Relaxed point defects in Ba4Nb14O23 (Cmmm)

Each is one defect in a periodic cell, named by the atoms that it adds and removes. Nearby atoms may have rearranged, and its site needn't be the most stable one. Unless it was free, the lattice is the bulk crystal's, which may come from another functional.

One interstitial Mn atom (Ba12MnNb42O69, net moment 2.8 μB), relaxed in r2SCAN with the lattice free:
124
Lattice="6.2292 -10.4683 0.0007 -0.0165 -20.9466 0.0026 0.0011 0.0016 -12.4859" pbc="T T T"
O -0.002 -10.49 -12.461
Mn 4.018 -16.279 -12.448
Nb 6.203 -29.357 -10.412
Nb 4.232 -27.211 -10.416
O 4.14 -25.122 -10.42
O 2.105 -23.028 -10.404
Nb 2.008 -20.956 -10.4
O 4.219 -20.957 -10.406
O 2.091 -18.876 -10.413
Nb 1.937 -16.759 -10.36
O 4.136 -16.821 -10.422
Nb -0.006 -14.725 -10.41
O 2.072 -14.657 -10.402
Nb 4.238 -14.618 -10.401
O 0.004 -12.48 -10.39
O 4.108 -12.518 -10.376
Nb 0.015 -10.492 -10.434
O 2.002 -10.479 -10.401
Nb 4.192 -10.465 -10.412
O 0.005 -8.491 -10.39
O 4.102 -8.38 -10.42
O 2.068 -6.3 -10.422
Nb 0.017 -6.222 -10.405
Nb 1.974 -4.2 -10.409
Nb 0.007 -2.053 -10.409
O 6.204 -29.322 -8.332
O 4.127 -27.315 -8.333
Nb 6.197 -27.162 -8.328
O 6.208 -25.064 -8.329
Ba 4.103 -23.094 -8.338
O 2.109 -20.945 -8.329
Ba 4.112 -18.817 -8.341
O 2.055 -16.855 -8.322
O 6.218 -16.822 -8.336
Nb 6.225 -14.724 -8.333
O 4.146 -14.579 -8.315
Ba 2.109 -12.616 -8.329
O 6.227 -12.561 -8.333
O -0.006 -10.484 -8.31
O 4.095 -10.456 -8.331
Nb 6.221 -10.465 -8.331
Ba 2.112 -8.331 -8.337
O 2.074 -4.102 -8.333
Nb 6.204 -29.354 -6.253
Nb 4.223 -27.212 -6.253
Nb 6.214 -25.191 -6.251
O 4.133 -25.121 -6.252
O 2.097 -23.03 -6.254
Nb 2.017 -20.947 -6.253
Nb 6.22 -20.947 -6.307
O 2.095 -18.867 -6.253
O 4.137 -16.771 -6.251
Nb 1.957 -16.743 -6.252
Nb 6.215 -16.697 -6.253
O 2.066 -14.655 -6.253
Nb 4.243 -14.677 -6.26
O 4.106 -12.549 -6.255
Nb 6.225 -12.528 -6.257
Nb 4.188 -10.469 -6.254
O 4.103 -8.385 -6.255
O 2.065 -6.298 -6.253
Nb 1.974 -4.208 -6.257
O 4.216 -20.946 -6.246
O 6.215 -18.95 -6.239
O -0.009 -12.473 -6.24
O 1.993 -10.473 -6.248
O 6.204 -29.322 -4.174
O 4.128 -27.315 -4.172
Nb 6.198 -27.163 -4.176
O 6.208 -25.064 -4.172
Ba 4.102 -23.096 -4.186
O 2.11 -20.946 -4.177
Ba 4.11 -18.817 -4.187
O 2.057 -16.856 -4.181
O 6.212 -16.822 -4.166
O 4.147 -14.57 -4.192
Ba 2.105 -12.615 -4.201
O -0.004 -10.485 -4.152
O 4.095 -10.455 -4.178
Nb 6.222 -10.465 -4.183
Ba 2.111 -8.329 -4.19
Nb -0.003 -4.255 -4.176
O 2.073 -4.102 -4.179
O 0 -2.091 -4.182
Nb 0.013 -10.492 -2.174
Nb 6.203 -29.358 -2.094
Nb 4.232 -27.211 -2.089
O 4.141 -25.123 -2.087
O 2.104 -23.03 -2.104
Nb 2.006 -20.958 -2.105
O 4.22 -20.968 -2.088
O 6.218 -18.961 -2.083
O 2.093 -18.878 -2.094
Nb 1.931 -16.758 -2.141
Nb -0.005 -14.727 -2.092
O 2.075 -14.662 -2.103
Nb 4.247 -14.612 -2.126
O 0.008 -12.478 -2.084
O 4.109 -12.519 -2.144
O 1.998 -10.472 -2.09
Nb 4.193 -10.462 -2.097
O 4.103 -8.379 -2.092
O 2.065 -6.302 -2.089
Nb 0.011 -6.218 -2.097
Nb 1.974 -4.202 -2.101
Nb 0.007 -2.052 -2.107
O 4.127 -16.781 -2.049
O 4.142 -27.314 -0.01
Nb 6.211 -27.168 -0.008
Ba 4.107 -23.134 -0.019
O 2.103 -20.966 -0.011
Ba 4.148 -19.184 -0.026
O -0.012 -18.852 -0.011
O 2.076 -16.864 -0.011
O 6.206 -16.863 -0.009
O -0.002 -14.6 -0.009
O 4.112 -14.318 -0.032
Ba 2.068 -12.561 -0.023
O 4.092 -10.472 -0.013
Nb 6.221 -10.467 -0.014
Ba 2.104 -8.339 -0.021
Nb 0.03 -4.202 -0.013
O 2.084 -4.095 -0.013
O 0.022 -2.079 -0.015
